Relaxed structures from a DFT study of gaseous Zr(NH2)2(NMe2)2; name: diamidobis(dimethylamido)zirconium

They can include metastable forms and fragments. An ion may have rearranged or come apart. Learned potentials proposed many of the starting structures.

The neutral form of Zr(NH2)2(NMe2)2 (4 C, 16 H, 4 N and 1 Zr atoms, singlet), relaxed in ωB97X-D3(BJ):
25
pbc="F F F"
Zr -0.701 -0.245 -0.393
N -0.994 -0.557 -2.408
H -1.889 -0.564 -2.879
H -0.286 -0.862 -3.063
N -2.407 -0.772 0.651
H -3.067 -0.116 1.049
H -2.706 -1.706 0.901
C 0.663 -2.788 0.106
N 0.91 -1.361 0.17
C 2.214 -1.019 0.687
H -0.342 -2.99 -0.313
H 0.701 -3.268 1.104
H 1.389 -3.309 -0.549
H 2.367 -1.407 1.715
H 2.338 0.075 0.718
H 3.028 -1.431 0.058
C -0.22 2.903 -0.869
N -0.316 1.718 -0.048
C -0.075 1.961 1.363
H -0.409 2.648 -1.922
H 0.785 3.366 -0.804
H -0.956 3.674 -0.565
H -0.805 2.672 1.797
H -0.162 1.019 1.941
H 0.941 2.361 1.552

The cation of Zr(NH2)2(NMe2)2 (4 C, 16 H, 4 N and 1 Zr atoms, charge +1, doublet), relaxed in ωB97X-D3(BJ):
25
pbc="F F F"
Zr -1.05 -0.081 0.448
N -2.137 -1.734 0.058
H -1.838 -2.7 0.129
H -3.127 -1.738 -0.169
N -2.095 1.594 0.857
H -1.788 2.404 1.385
H -3.081 1.723 0.649
C 0.106 1.684 -2.084
N -0.075 0.364 -1.534
C 0.482 -0.708 -2.32
H -0.274 1.718 -3.121
H 1.186 1.919 -2.129
H -0.414 2.434 -1.475
H 0.421 -1.664 -1.784
H -0.085 -0.799 -3.265
H 1.532 -0.489 -2.585
C 1.315 -1.63 1.603
N 0.644 -0.347 1.455
C 1.316 0.768 2.108
H 1.39 -1.924 2.664
H 0.754 -2.422 1.078
H 2.335 -1.598 1.18
H 0.763 1.707 1.934
H 2.34 0.903 1.717
H 1.379 0.617 3.2

The anion of Zr(NH2)2(NMe2)2 (4 C, 16 H, 4 N and 1 Zr atoms, charge -1, doublet), relaxed in ωB97X-D3(BJ):
25
pbc="F F F"
Zr -0.976 -0.324 -0.481
N -1.2 -0.92 -2.511
H -0.727 -1.755 -2.841
H -1.8 -0.583 -3.251
N -2.855 -0.422 0.511
H -3.285 0.432 0.853
H -3.511 -1.18 0.638
C 1.18 -2.452 0.774
N 0.825 -1.395 -0.124
C 1.971 -0.846 -0.801
H 0.28 -2.832 1.289
H 1.903 -2.129 1.563
H 1.656 -3.321 0.258
H 2.736 -0.437 -0.098
H 1.668 -0.013 -1.463
H 2.495 -1.591 -1.446
C -0.058 1.482 1.747
N -0.379 1.541 0.345
C -0.072 2.816 -0.23
H -0.279 0.477 2.153
H -0.644 2.209 2.36
H 1.02 1.685 1.955
H 1.007 3.09 -0.13
H -0.313 2.816 -1.307
H -0.645 3.654 0.237
